Relaxed surfaces of CrCo3 (P-6m2)

Miller indices refer to the conventional cell with roughly a = 2.5 Å, c = 7.9 Å. A slab's termination, or an adsorbate's site, needn't be the most stable one. Unless it was free, the lattice is the bulk crystal's, which may come from another functional.

A (0001) slab (6 Co and 2 Cr atoms, net moment 8.5 μB), relaxed in r2SCAN with the first 4 atoms held:
8
Lattice="2.4816 0 0 -1.2408 2.1491 0 0 0 28.4589" pbc="T T F"
Co 0 1.433 11.227
Co 0 0 13.229
Co 0 1.433 15.23
Cr 0 0 17.274
Co 0 1.433 7.178
Cr 0 0 9.112
Co 0 1.433 19.388
Co 0 0 21.315

A (10-10) slab (15 Co and 5 Cr atoms, net moment 19.7 μB), relaxed in r2SCAN with the first 8 atoms held:
20
Lattice="2.4816 0 0 0 8.0901 0 0 0 23.5928" pbc="T T F"
Co 0 2.044 10.005
Co 0 6.046 10.005
Cr 0 0 11.438
Co 0 4.045 11.438
Co 1.241 2.044 12.155
Co 1.241 6.046 12.155
Cr 1.241 0 13.587
Co 1.241 4.045 13.587
Cr 0 0 7.011
Co 0 4.045 7.212
Co 1.241 2.082 7.84
Co 1.241 6.008 7.84
Cr 1.241 0 9.258
Co 1.241 4.045 9.298
Co 0 2.074 14.338
Co 0 6.016 14.338
Co 0 4.045 15.716
Cr 0 0 15.857
Co 1.241 2.11 16.388
Co 1.241 5.98 16.388

A (10-12) slab (18 Co and 6 Cr atoms, net moment 24.1 μB), relaxed in r2SCAN with the first 8 atoms held:
24
Lattice="2.4816 0 0 0 9.161 0 0 0 24.0956" pbc="T T F"
Co 0 3.995 10.936
Co 1.241 8.613 10.956
Co 0 1.556 11.262
Cr 1.241 6.136 11.262
Co 1.241 2.987 12.834
Co 0 7.605 12.854
Co 1.241 0.547 13.16
Cr 0 5.128 13.16
Co 1.241 1.492 7.212
Co 0 5.891 7.154
Cr 1.241 8.137 7.243
Co 0 3.592 7.486
Co 0 0.476 9.034
Co 1.241 4.948 9.053
Cr 0 7.127 9.265
Co 1.241 2.531 9.372
Co 0 1.945 14.739
Co 1.241 6.626 14.78
Co 0 8.72 15.031
Cr 1.241 4.098 15.179
Co 1.241 0.937 16.621
Co 0 5.645 16.68
Co 1.241 7.763 16.918
Cr 0 3.136 17.13

A (10-11) slab (15 Co and 5 Cr atoms, net moment 19.3 μB), relaxed in r2SCAN with the first 8 atoms held:
20
Lattice="2.4816 0 0 1.2408 8.3707 0 0 0 23.8053" pbc="T T F"
Co 1.241 3.358 10.256
Co 2.482 1.24 10.434
Cr 1.241 7.267 11.294
Co 2.482 5.108 11.462
Co 2.482 2.806 12.333
Co 1.241 0.688 12.511
Cr 2.482 6.715 13.371
Co 1.241 4.556 13.539
Cr 2.482 0.08 6.977
Co 2.482 6.191 7.372
Co 2.482 3.913 8.179
Co 1.241 1.806 8.333
Cr 2.482 7.819 9.178
Co 1.241 5.584 9.369
Co 1.241 2.277 14.366
Co 2.482 0.224 14.665
Co 2.482 4.018 15.572
Cr 1.241 6.2 15.581
Co 2.482 1.828 16.407
Co 2.482 8.122 16.655
